Relaxed surfaces of HfPdCu (P4/nmm)

Miller indices refer to the conventional cell with roughly a = 3.4 Å, c = 8.4 Å. A slab's termination, or an adsorbate's site, needn't be the most stable one. Unless it was free, the lattice is the bulk crystal's, which may come from another functional.

A (110) slab (10 Cu, 10 Hf and 10 Pd atoms), relaxed in r2SCAN:
30
Lattice="4.7967 0 0 0 8.3345 0 0 0 24.5933" pbc="T T F"
Hf 2.398 2.071 7.511
Hf 0 6.263 7.511
Cu 0 0.614 7.65
Pd 0 3.341 7.553
Pd 2.398 4.993 7.553
Cu 2.398 7.721 7.65
Cu 2.398 0.625 9.922
Hf 0 2.073 9.894
Pd 2.398 3.339 9.878
Pd 0 4.996 9.878
Hf 2.398 6.261 9.894
Cu 0 7.709 9.922
Cu 0 0.604 12.297
Hf 2.398 2.073 12.297
Pd 0 3.368 12.297
Pd 2.398 4.966 12.297
Hf 0 6.261 12.297
Cu 2.398 7.73 12.297
Cu 2.398 0.625 14.672
Hf 0 2.073 14.699
Pd 2.398 3.339 14.715
Pd 0 4.996 14.715
Hf 2.398 6.261 14.699
Cu 0 7.709 14.672
Cu 0 0.614 16.944
Cu 2.398 7.721 16.944
Pd 0 3.341 17.04
Pd 2.398 4.993 17.04
Hf 2.398 2.071 17.083
Hf 0 6.263 17.083

A (001) slab (4 Cu, 4 Hf and 4 Pd atoms), relaxed in r2SCAN:
12
Lattice="3.3917 0 0 0 3.3917 0 0 0 30.0548" pbc="T T F"
Pd 0.848 0.848 7.555
Hf 2.544 2.544 8.8
Cu 0.848 0.848 10.266
Cu 2.544 2.544 11.451
Hf 0.848 0.848 12.93
Pd 2.544 2.544 14.22
Pd 0.848 0.848 15.834
Hf 2.544 2.544 17.125
Cu 0.848 0.848 18.604
Cu 2.544 2.544 19.788
Hf 0.848 0.848 21.255
Pd 2.544 2.544 22.5

A (112) slab (10 Cu, 10 Hf and 10 Pd atoms), relaxed in r2SCAN:
30
Lattice="4.7967 0 0 0 9.6162 0 0 0 24.7856" pbc="T T F"
Pd 0 4.892 7.744
Cu 0 9.345 7.835
Hf 2.398 1.185 8.306
Hf 2.398 6.076 8.32
Pd 0 2.253 8.807
Cu 0 7.24 9.039
Cu 2.398 8.384 9.539
Pd 2.398 3.709 9.565
Hf 0 4.808 10.306
Hf 0 9.613 10.341
Pd 2.398 1.137 10.942
Cu 2.398 6.103 11.039
Pd 0 2.522 11.731
Cu 0 7.128 11.705
Hf 2.398 3.64 12.362
Hf 2.398 8.415 12.423
Cu 0 4.927 13.08
Pd 0 9.533 13.054
Cu 2.398 5.951 13.746
Pd 2.398 1.301 13.844
Hf 0 2.441 14.445
Hf 0 7.246 14.48
Cu 2.398 3.671 15.246
Pd 2.398 8.346 15.221
Cu 0 4.815 15.747
Pd 0 0.186 15.979
Hf 2.398 1.254 16.479
Hf 2.398 5.979 16.465
Cu 0 2.709 16.951
Pd 0 7.163 17.042

A (103) slab (10 Cu, 10 Hf and 10 Pd atoms), relaxed in r2SCAN:
30
Lattice="3.3917 0 0 0 13.1529 0 0 0 23.771" pbc="T T F"
Pd 0.848 1.385 7.554
Hf 0.848 5.963 7.634
Hf 2.544 12.449 7.626
Pd 2.544 3.812 7.669
Cu 0.848 10.021 7.652
Cu 2.544 8.053 7.785
Pd 0.848 12.042 9.633
Hf 0.848 3.308 9.715
Cu 0.848 7.595 9.702
Hf 2.544 9.868 9.739
Pd 2.544 1.195 9.817
Cu 2.544 5.54 9.808
Cu 0.848 4.983 11.834
Pd 0.848 9.36 11.818
Hf 0.848 0.709 11.893
Cu 2.544 2.955 11.937
Hf 2.544 7.23 11.878
Pd 2.544 11.731 11.953
Cu 0.848 2.398 13.963
Pd 0.848 6.744 13.954
Hf 0.848 11.224 14.032
Cu 2.544 0.344 14.069
Hf 2.544 4.63 14.056
Pd 2.544 9.049 14.138
Cu 0.848 13.038 15.986
Hf 2.544 1.976 16.137
Pd 0.848 4.127 16.102
Hf 0.848 8.643 16.145
Cu 2.544 11.07 16.119
Pd 2.544 6.553 16.217

A (213) slab (16 Cu, 16 Hf and 16 Pd atoms), relaxed in r2SCAN:
48
Lattice="7.5842 0 0 -1.5168 9.4958 0 0 0 24.4272" pbc="T T F"
Pd 5.678 7.12 7.621
Hf 1.17 3.774 7.699
Pd 3.346 5.36 7.699
Hf 0.414 8.602 7.676
Cu 4.272 1.034 7.854
Cu 6.634 2.243 7.953
Pd 2.678 7.877 8.704
Cu 1.258 1.427 8.833
Hf 5.658 4.562 8.814
Pd 0.386 6.029 8.804
Hf 4.957 9.3 8.912
Cu 3.373 2.974 9.019
Hf 3.431 0.544 10.24
Cu 5.619 2.244 10.246
Cu 0.349 3.621 10.242
Hf 2.648 5.305 10.202
Pd -0.35 8.521 10.17
Pd 4.932 6.77 10.303
Hf 0.376 1.281 11.538
Cu 2.656 2.94 11.537
Hf -0.373 5.97 11.517
Pd 4.183 9.289 11.508
Cu 4.932 4.351 11.558
Pd 1.908 7.488 11.571
Pd 2.642 0.508 12.856
Hf 4.923 2.026 12.91
Cu -0.381 3.645 12.869
Cu 1.894 5.055 12.89
Hf 4.174 6.715 12.889
Pd -1.149 8.203 12.919
Pd 7.203 1.225 14.125
Hf 1.902 2.69 14.225
Cu 4.202 4.375 14.185
Cu 6.515 5.752 14.181
Hf 1.119 7.452 14.187
Pd 3.383 8.971 14.257
Cu 1.177 5.022 15.408
Hf 5.66 8.191 15.515
Pd 4.165 1.966 15.623
Hf 6.476 3.434 15.614
Cu 3.292 6.569 15.594
Pd 1.872 0.119 15.723
Cu 5.501 5.753 16.474
Cu 0.278 6.962 16.573
Pd 1.204 2.636 16.728
Hf 3.38 4.222 16.728
Pd 6.456 0.876 16.806
Hf 2.62 8.89 16.751

A (107) slab (20 Cu, 20 Hf and 20 Pd atoms), relaxed in r2SCAN:
60
Lattice="3.3917 0 0 0 25.1626 0 0 0 28.6433" pbc="T T F"
Pd 2.544 24.469 7.614
Hf 0.848 1.332 8.222
Pd 2.544 21.246 8.738
Cu 2.544 3.221 9.062
Hf 0.848 23.273 9.335
Cu 0.848 5.089 9.591
Pd 2.544 18.048 9.897
Cu 2.544 0.182 10.145
Hf 2.544 7.365 10.353
Hf 0.848 20.064 10.489
Cu 0.848 2.121 10.724
Pd 2.544 14.931 10.906
Pd 0.848 9.359 10.971
Cu 2.544 22.146 11.285
Hf 2.544 4.233 11.511
Hf 0.848 16.891 11.643
Cu 0.848 24.111 11.834
Pd 2.544 11.611 11.875
Pd 0.848 6.312 12.121
Cu 2.544 18.959 12.465
Hf 0.848 13.629 12.577
Hf 2.544 1.037 12.652
Cu 0.848 20.904 13.005
Pd 2.544 8.416 13.054
Pd 0.848 3.062 13.294
Cu 2.544 15.716 13.542
Hf 0.848 10.441 13.626
Hf 2.544 22.997 13.791
Cu 0.848 17.719 14.145
Pd 2.544 5.234 14.209
Pd 0.848 25.01 14.435
Cu 2.544 12.526 14.498
Hf 0.848 7.247 14.852
Hf 2.544 19.804 15.018
Cu 0.848 14.528 15.101
Pd 2.544 2.019 15.349
Cu 2.544 9.341 15.638
Pd 0.848 21.829 15.589
Hf 0.848 4.045 15.991
Hf 2.544 16.615 16.067
Cu 0.848 11.285 16.178
Pd 2.544 23.933 16.522
Cu 2.544 6.133 16.809
Pd 0.848 18.633 16.769
Hf 2.544 13.353 17
Hf 0.848 0.848 17.133
Cu 0.848 8.098 17.358
Pd 0.848 15.313 17.737
Pd 2.544 20.885 17.673
Cu 2.544 2.961 17.919
Hf 2.544 10.18 18.154
Hf 0.848 22.879 18.291
Cu 0.848 4.899 18.499
Pd 0.848 12.196 18.747
Cu 2.544 25.155 19.052
Hf 2.544 6.971 19.308
Cu 0.848 1.86 19.581
Pd 0.848 8.999 19.905
Hf 2.544 3.749 20.421
Pd 0.848 5.775 21.029

A (215) slab (20 Cu, 20 Hf and 20 Pd atoms), relaxed in r2SCAN:
60
Lattice="7.5842 0 0 0 11.2687 0 0 0 25.9597" pbc="T T F"
Cu 7.009 0.63 7.784
Pd 3.32 5.928 7.77
Hf 1.157 4.314 8.102
Hf 4.961 9.996 8.077
Pd 2.68 8.638 8.346
Cu 6.563 2.877 8.566
Cu 4.386 1.468 8.737
Pd 0.397 6.781 8.738
Hf 5.674 5.332 9.023
Hf 1.906 11.106 9.028
Pd 7.283 9.553 9.202
Cu 3.418 3.773 9.458
Cu 1.207 2.368 9.779
Pd 5 7.837 9.782
Hf 6.484 0.735 10.232
Hf 2.664 6.396 10.201
Pd 4.135 10.551 10.472
Cu 0.373 4.789 10.629
Cu 5.639 3.416 10.894
Pd 1.872 8.879 11.011
Hf 3.422 1.817 11.285
Hf 7.213 7.399 11.26
Pd 1.191 0.319 11.603
Cu 4.96 5.805 11.708
Cu 2.653 4.435 12.035
Pd 6.453 9.862 12.087
Hf 0.377 2.817 12.423
Hf 4.179 8.405 12.399
Pd 5.672 1.359 12.734
Cu 1.88 6.824 12.857
Cu 7.221 5.426 13.103
Pd 3.429 10.891 13.226
Hf 1.139 9.433 13.537
Hf 4.922 3.845 13.561
Pd 2.648 2.388 13.873
Cu 6.448 7.815 13.925
Cu 4.141 6.446 14.252
Pd 0.326 0.663 14.356
Hf 1.888 4.852 14.7
Hf 5.679 10.434 14.675
Pd 7.229 3.371 14.948
Cu 3.462 8.834 15.066
Cu 1.144 7.461 15.331
Pd 4.966 1.699 15.488
Hf 2.617 0.246 15.727
Hf 6.437 5.854 15.759
Pd 4.101 4.414 16.178
Cu 0.31 9.883 16.181
Cu 5.683 8.478 16.502
Pd 1.818 2.697 16.758
Hf 7.195 1.144 16.931
Hf 3.427 6.918 16.937
Pd 1.12 5.47 17.222
Cu 4.715 10.782 17.223
Cu 2.538 9.374 17.394
Pd 6.421 3.612 17.614
Hf 4.14 2.255 17.883
Hf 0.36 7.937 17.857
Cu 2.092 0.352 18.176
Pd 5.781 6.323 18.189

A (214) slab (18 Cu, 18 Hf and 18 Pd atoms), relaxed in r2SCAN:
54
Lattice="7.5842 0 0 3.0337 10.3091 0 0 0 25.6999" pbc="T T F"
Pd 9.408 8.393 7.654
Hf 7.271 6.768 7.824
Cu 5.128 5.306 8.231
Hf 8.009 2.128 8.342
Cu 2.747 4.106 8.311
Pd 5.734 0.672 8.506
Pd 6.446 9.152 8.7
Hf 4.155 7.667 8.838
Cu 7.336 4.578 9.202
Cu 1.859 6.178 9.265
Pd 2.697 1.549 9.471
Hf 4.954 3.004 9.495
Pd 3.494 10.083 9.833
Hf 8.72 8.655 10.131
Cu 6.433 6.946 10.337
Cu 4.12 5.578 10.516
Hf 1.915 3.89 10.734
Pd 7.224 2.373 10.827
Pd 4.898 0.701 11.234
Hf 5.692 9.487 11.271
Cu 3.426 7.86 11.54
Cu 8.709 6.479 11.752
Hf 6.459 4.796 11.903
Pd 4.187 3.341 12.093
Pd 1.918 1.542 12.358
Hf 7.224 0.045 12.519
Cu 7.948 8.76 12.834
Cu 5.703 7.309 12.866
Hf 3.394 5.715 13.181
Pd 8.699 4.218 13.342
Pd 6.431 2.419 13.607
Hf 4.159 0.964 13.796
Cu 4.942 9.59 13.948
Cu 2.641 8.209 14.159
Hf 7.959 6.583 14.429
Pd 5.719 5.059 14.465
Pd 3.394 3.387 14.873
Hf 1.119 1.87 14.966
Cu 6.498 0.182 15.184
Cu 7.218 9.123 15.363
Hf 4.932 7.414 15.569
Pd 2.573 5.986 15.867
Hf 5.664 2.756 16.205
Pd 7.92 4.211 16.229
Cu 4.208 9.891 16.435
Cu 3.282 1.182 16.498
Hf 9.497 8.402 16.862
Pd 7.205 6.917 17
Pd 4.884 5.088 17.194
Cu 7.871 1.654 17.389
Hf 2.608 3.632 17.358
Cu 5.49 0.454 17.468
Hf 6.381 9.301 17.876
Pd 4.244 7.676 18.046

A (106) slab (16 Cu, 16 Hf and 16 Pd atoms), relaxed in r2SCAN:
48
Lattice="3.3917 0 0 0 21.9911 0 0 0 27.0035" pbc="T T F"
Pd 2.544 21.568 7.672
Hf 0.848 1.626 8.177
Cu 2.544 3.562 8.875
Pd 2.544 18.437 8.948
Cu 0.848 5.445 9.292
Hf 0.848 20.484 9.466
Hf 2.544 7.756 9.907
Pd 2.544 15.399 10.103
Cu 2.544 0.575 10.174
Pd 0.848 9.794 10.398
Cu 0.848 2.548 10.621
Hf 0.848 17.383 10.76
Pd 2.544 12.11 11.201
Hf 2.544 4.696 11.26
Cu 2.544 19.494 11.483
Pd 0.848 6.804 11.731
Hf 0.848 14.159 11.823
Cu 0.848 21.43 11.948
Pd 2.544 8.971 12.522
Hf 2.544 1.573 12.62
Cu 2.544 16.292 12.702
Hf 0.848 11.018 13.003
Pd 0.848 3.623 13.129
Cu 0.848 18.334 13.216
Cu 2.544 13.133 13.788
Pd 2.544 5.854 13.875
Hf 2.544 20.449 14.001
Cu 0.848 15.175 14.302
Hf 0.848 7.904 14.384
Pd 0.848 0.506 14.482
Cu 2.544 10.037 15.055
Hf 2.544 17.308 15.181
Pd 2.544 2.672 15.273
Cu 0.848 11.973 15.521
Hf 0.848 4.78 15.743
Pd 0.848 19.357 15.803
Hf 2.544 14.084 16.244
Cu 2.544 6.928 16.382
Pd 2.544 21.673 16.605
Cu 0.848 8.901 16.829
Pd 0.848 16.068 16.9
Hf 0.848 1.72 17.097
Hf 2.544 10.983 17.537
Cu 2.544 4.032 17.711
Cu 0.848 5.914 18.129
Pd 0.848 13.03 18.055
Hf 2.544 7.85 18.826
Pd 0.848 9.899 19.332

A (104) slab (12 Cu, 12 Hf and 12 Pd atoms), relaxed in r2SCAN:
36
Lattice="3.3917 0 0 0 15.9225 0 0 0 25.1646" pbc="T T F"
Pd 2.544 0.53 7.556
Hf 0.848 2.627 7.802
Cu 2.544 4.665 8.189
Cu 0.848 6.613 8.322
Hf 2.544 8.994 8.6
Pd 0.848 11.067 8.812
Pd 2.544 13.451 9.237
Hf 0.848 15.577 9.483
Cu 2.544 1.857 9.901
Cu 0.848 3.927 10.057
Hf 2.544 6.166 10.375
Pd 0.848 8.335 10.541
Pd 2.544 10.607 11.032
Hf 0.848 12.709 11.211
Cu 2.544 14.922 11.62
Cu 0.848 1.024 11.783
Hf 2.544 3.26 12.152
Pd 0.848 5.379 12.37
Pd 2.544 7.709 12.794
Hf 0.848 9.828 13.013
Cu 2.544 12.063 13.381
Cu 0.848 14.089 13.545
Hf 2.544 0.379 13.953
Pd 0.848 2.48 14.133
Pd 2.544 4.752 14.623
Hf 0.848 6.921 14.789
Cu 2.544 9.161 15.108
Cu 0.848 11.231 15.263
Hf 2.544 13.433 15.682
Pd 0.848 15.559 15.928
Pd 2.544 2.021 16.353
Hf 0.848 4.094 16.564
Cu 2.544 6.474 16.843
Cu 0.848 8.423 16.975
Hf 2.544 10.46 17.362
Pd 0.848 12.558 17.608

A (205) slab (18 Cu, 18 Hf and 18 Pd atoms), relaxed in r2SCAN:
54
Lattice="3.3917 0 0 0 23.7793 0 0 0 25.3792" pbc="T T F"
Hf 0.848 1.278 7.741
Cu 2.544 3.276 7.828
Pd 2.544 22.937 7.984
Pd 0.848 20.563 8.062
Hf 2.544 18.505 8.272
Cu 0.848 16.111 8.52
Hf 0.848 12.106 8.831
Cu 2.544 14.188 8.815
Pd 2.544 9.976 9.039
Pd 0.848 7.626 9.161
Hf 2.544 5.517 9.437
Cu 0.848 3.228 9.608
Cu 2.544 1.156 9.925
Hf 0.848 22.696 10.07
Pd 0.848 18.307 10.312
Pd 2.544 20.613 10.325
Hf 2.544 16.158 10.608
Cu 0.848 13.892 10.765
Cu 2.544 11.861 11.034
Hf 0.848 9.621 11.126
Pd 0.848 5.182 11.504
Pd 2.544 7.514 11.467
Hf 2.544 3.043 11.816
Cu 0.848 0.786 12.01
Cu 2.544 22.543 12.312
Hf 0.848 20.31 12.429
Pd 0.848 15.848 12.721
Pd 2.544 18.201 12.658
Hf 2.544 13.74 12.95
Cu 0.848 11.507 13.067
Cu 2.544 9.485 13.369
Hf 0.848 7.228 13.563
Pd 0.848 2.757 13.912
Pd 2.544 5.088 13.875
Hf 2.544 0.65 14.253
Cu 0.848 22.189 14.346
Cu 2.544 20.158 14.614
Hf 0.848 17.892 14.771
Pd 0.848 13.437 15.054
Pd 2.544 15.743 15.067
Hf 2.544 11.354 15.309
Cu 0.848 9.114 15.455
Cu 2.544 7.042 15.771
Hf 0.848 4.753 15.942
Pd 2.544 2.645 16.218
Pd 0.848 0.295 16.34
Hf 2.544 21.944 16.548
Cu 0.848 19.862 16.564
Cu 2.544 17.939 16.86
Hf 0.848 15.544 17.107
Pd 2.544 13.487 17.318
Pd 0.848 11.113 17.395
Cu 0.848 6.994 17.551
Hf 2.544 8.992 17.638

A (105) slab (14 Cu, 14 Hf and 14 Pd atoms), relaxed in r2SCAN:
42
Lattice="3.3917 0 0 0 18.8961 0 0 0 26.2673" pbc="T T F"
Pd 2.544 18.879 7.646
Hf 0.848 2.063 8.006
Cu 2.544 4.045 8.592
Cu 0.848 5.961 8.892
Pd 2.544 15.851 9.049
Hf 2.544 8.315 9.374
Hf 0.848 17.906 9.505
Pd 0.848 10.377 9.747
Cu 2.544 1.146 10.062
Cu 0.848 3.143 10.39
Pd 2.544 12.74 10.413
Hf 2.544 5.335 10.901
Hf 0.848 14.82 10.897
Pd 0.848 7.475 11.247
Cu 2.544 16.99 11.548
Cu 0.848 0.111 11.9
Pd 2.544 9.696 11.91
Hf 0.848 11.773 12.281
Hf 2.544 2.292 12.44
Pd 0.848 4.376 12.827
Cu 2.544 13.946 12.953
Cu 0.848 15.978 13.314
Pd 2.544 6.652 13.44
Hf 0.848 8.736 13.827
Hf 2.544 18.151 13.986
Pd 0.848 1.332 14.357
Cu 2.544 10.917 14.367
Cu 0.848 12.935 14.719
Pd 2.544 3.553 15.02
Hf 0.848 5.693 15.366
Hf 2.544 15.105 15.37
Cu 2.544 7.885 15.878
Pd 0.848 17.184 15.854
Cu 0.848 9.882 16.205
Pd 2.544 0.652 16.52
Hf 2.544 12.018 16.763
Hf 0.848 2.713 16.893
Pd 0.848 14.073 17.218
Cu 2.544 5.067 17.375
Cu 0.848 6.984 17.675
Hf 2.544 8.965 18.262
Pd 0.848 11.046 18.621
